Relaxed structures: In0.25Ga0.75As0.0625Sb0.9375/AlAs0.1875Sb0.8125 on GaSb(001)

Each layer is strained to the substrate's lattice, and an alloy is one quasirandom cell.

A superlattice of the two layers (Al24As7Ga18In6Sb41), relaxed in r2SCAN:
96
Lattice="8.6394 0 0 0 8.6394 0 0 0 36.8698" pbc="T T T"
In 0.031 4.212 0.716
Ga 4.293 4.309 0.783
In 8.546 0.088 0.861
Ga 4.412 0.019 0.958
Sb 6.398 4.296 2.345
As 6.407 0.033 2.442
Sb 2.244 4.296 2.413
Sb 2.225 0.023 2.458
Ga 6.453 6.552 3.792
Ga 6.423 2.098 3.871
Ga 2.181 6.463 3.927
Ga 2.202 2.176 3.98
Sb 8.609 2.229 5.394
Sb 8.595 6.416 5.351
Sb 4.361 6.491 5.431
Sb 4.34 2.147 5.518
Ga 4.353 4.348 6.992
Ga 8.592 4.34 6.991
Ga 4.347 8.609 7.015
In 8.615 8.623 7.041
Sb 2.17 4.404 8.497
Sb 6.456 4.325 8.59
Sb 2.272 8.547 8.599
Sb 6.369 8.638 8.685
In 2.217 2.175 10.195
Ga 6.406 2.186 10.169
Ga 2.233 6.459 10.182
Ga 6.435 6.456 10.167
Sb 0 6.495 11.602
Sb 8.524 2.143 11.699
Sb 4.354 6.464 11.816
Sb 4.424 2.167 11.91
Ga 4.365 4.341 13.401
In 8.608 4.351 13.356
Ga 4.431 8.612 13.425
In 8.53 8.605 13.422
Sb 2.253 8.628 14.941
Sb 2.246 4.326 14.957
As 6.381 8.609 14.98
Sb 6.403 4.346 15.054
Ga 6.44 2.026 16.417
Ga 2.194 2.153 16.452
Ga 2.206 6.482 16.483
Ga 6.426 6.612 16.481
Sb 8.638 2.114 17.928
Sb 4.317 2.117 18.014
Sb 0.005 6.526 17.955
Sb 4.308 6.52 18.089
Al 8.605 4.314 19.433
Al 4.349 4.286 19.539
Al 0.112 0.008 19.56
Al 4.198 0.034 19.656
Sb 6.51 0.028 21.031
Sb 2.121 4.295 20.996
As 2.12 0.034 21.054
Sb 6.516 4.289 21.09
Al 2.139 6.576 22.417
Al 2.052 2.074 22.524
Al 6.491 6.512 22.558
Al 6.606 2.121 22.658
As 0.052 2.115 24.048
Sb 4.287 2.125 24.02
Sb 0.043 6.506 24.044
Sb 4.272 6.52 24.02
Al 0.027 4.208 25.434
Al 0.104 0.093 25.541
Al 4.302 4.318 25.514
Al 4.206 0.009 25.623
As 2.133 0.02 27.019
Sb 6.497 0.018 27.018
Sb 2.14 4.307 27.032
Sb 6.506 4.304 27.025
Al 2.138 6.593 28.448
Al 2.151 2.053 28.469
Al 6.488 2.142 28.596
Al 6.503 6.501 28.57
Sb 0.047 2.126 30.096
Sb 4.273 2.124 30.059
Sb 0.048 6.519 30.091
Sb 4.276 6.52 30.058
Al 0.05 4.325 31.595
Al 4.275 4.308 31.563
Al 0.107 0.001 31.7
Al 4.209 0.018 31.673
As 2.168 0.024 33.129
Sb 6.467 0.016 33.112
Sb 6.471 4.296 33.082
Sb 2.177 4.312 33.191
Al 2.099 2.03 34.642
Al 6.44 6.475 34.605
Al 2.202 6.625 34.569
Al 6.559 2.154 34.683
As 0.012 2.101 36.003
Sb 0.006 6.519 36.033
Sb 4.325 2.11 36.185
Sb 4.32 6.534 36.211
